Relaxed structures: C2/c SrSiO3(10-1) on Fm-3m ZrO2(111)

1 cell of SrSiO3(10-1) on 8 of ZrO2(111), with [010] along [10-1]; the film is strained by +0.9% and −4.9% in the plane and +1.4% along its normal. The learned potential PET-MAD placed the film on the substrate, for up to three pairs of terminations. DFT then relaxed up to 6 Å on each side of the interface, with the rest of the substrate held and the rest of the film rigid, and the same atoms of each slab alone.

The strained slab of C2/c SrSiO3(10-1) alone (72 O, 24 Si and 24 Sr atoms), relaxed in r2SCAN+rVV10:
120
Lattice="7.1852 0 0 0 12.4452 0 0 0 33.6" pbc="T T F"
O 4.663 2.727 7.029
O 2.534 8.956 7.028
Sr 3.462 4.547 8.011
Sr 3.741 10.771 8.011
Si 5.141 1.897 8.266
Si 2.061 8.121 8.263
O 6.79 1.951 8.544
O 0.412 8.172 8.544
O 4.775 0.374 8.576
O 2.428 6.597 8.567
O 1.404 3.896 8.861
O 5.8 10.118 8.859
O 4.48 2.682 9.626
Si 0.59 2.757 9.586
O 2.722 8.902 9.625
Si 6.613 8.979 9.585
Sr 0.145 5.892 9.658
Sr 7.058 12.114 9.659
O 4.768 5.17 10.211
O 2.437 11.39 10.211
O 1.292 1.659 10.503
O 5.91 7.883 10.504
O 6.752 3.568 10.645
O 0.451 9.791 10.643
Si 5.099 3.707 10.763
Si 2.105 9.928 10.762
Sr 3.495 0.913 11.143
Sr 3.708 7.136 11.144
O 6.025 0.083 11.781
O 1.177 6.304 11.781
O 4.695 3.125 12.19
O 2.508 9.345 12.188
Sr 0.052 2.188 12.807
Sr 7.151 8.411 12.806
Si 1.515 5.604 13.168
Si 5.687 11.826 13.167
O 3.168 5.731 13.351
O 4.034 11.953 13.351
O 2.262 1.362 13.485
O 4.939 7.589 13.487
O 1.143 4.133 13.593
O 6.058 10.354 13.588
Si 3.006 0.305 14.395
O 6.334 0.303 14.395
Sr 3.602 3.415 14.395
O 0.869 6.529 14.395
Si 4.197 6.527 14.394
Sr 3.601 9.638 14.394
O 6.057 2.699 15.195
O 1.15 8.925 15.197
O 4.941 5.467 15.301
O 2.262 11.691 15.303
O 4.033 1.102 15.438
O 3.17 7.323 15.439
Si 5.687 1.228 15.622
Si 1.516 7.453 15.623
Sr 7.139 4.651 15.979
Sr 0.065 10.875 15.981
O 2.461 3.765 16.592
O 4.741 9.984 16.592
O 6.052 0.553 17.014
O 1.149 6.779 17.015
Sr 3.656 5.884 17.626
Sr 3.547 12.107 17.625
Si 2.094 3.087 17.983
Si 5.108 9.31 17.984
O 0.441 3.213 18.168
O 6.761 9.436 18.167
O 5.855 5.068 18.301
O 1.347 11.294 18.303
O 2.465 1.614 18.404
O 4.735 7.839 18.409
Sr 0.009 0.898 19.211
O 2.741 4.009 19.212
Si 6.598 4.01 19.211
Sr 0.01 7.121 19.211
Si 0.605 10.233 19.211
O 4.462 10.235 19.212
O 4.742 0.185 20.014
O 2.465 6.405 20.012
O 5.855 2.951 20.119
O 1.348 9.172 20.118
O 0.441 4.808 20.254
O 6.763 11.029 20.256
Si 2.094 4.933 20.438
Si 5.109 11.158 20.439
Sr 3.658 2.135 20.798
Sr 3.547 8.357 20.795
O 1.104 1.198 21.421
O 6.098 7.428 21.423
O 2.429 4.237 21.823
O 4.772 10.463 21.824
Sr 7.091 3.408 22.465
Sr 0.113 9.63 22.464
Si 1.509 0.62 22.846
Si 5.696 6.846 22.848
O 3.162 0.756 22.962
O 4.042 6.978 22.966
O 4.891 2.657 23.11
O 2.309 8.874 23.108
O 6.032 5.382 23.391
O 1.177 11.602 23.394
Sr 3.469 4.651 23.944
Sr 3.734 10.876 23.947
O 0.89 1.645 23.985
Si 4.183 1.565 24.026
Si 3.02 7.787 24.026
O 6.313 7.871 23.987
O 4.987 0.423 24.752
O 2.22 6.646 24.758
O 3.205 2.381 25.066
O 1.181 3.938 25.07
O 3.996 8.607 25.065
O 6.023 10.161 25.086
Si 1.558 2.413 25.355
Si 5.642 8.635 25.359
Sr 0.156 6.005 25.577
Sr 7.05 12.228 25.58
O 1.095 1.558 26.578
O 6.1 7.773 26.58
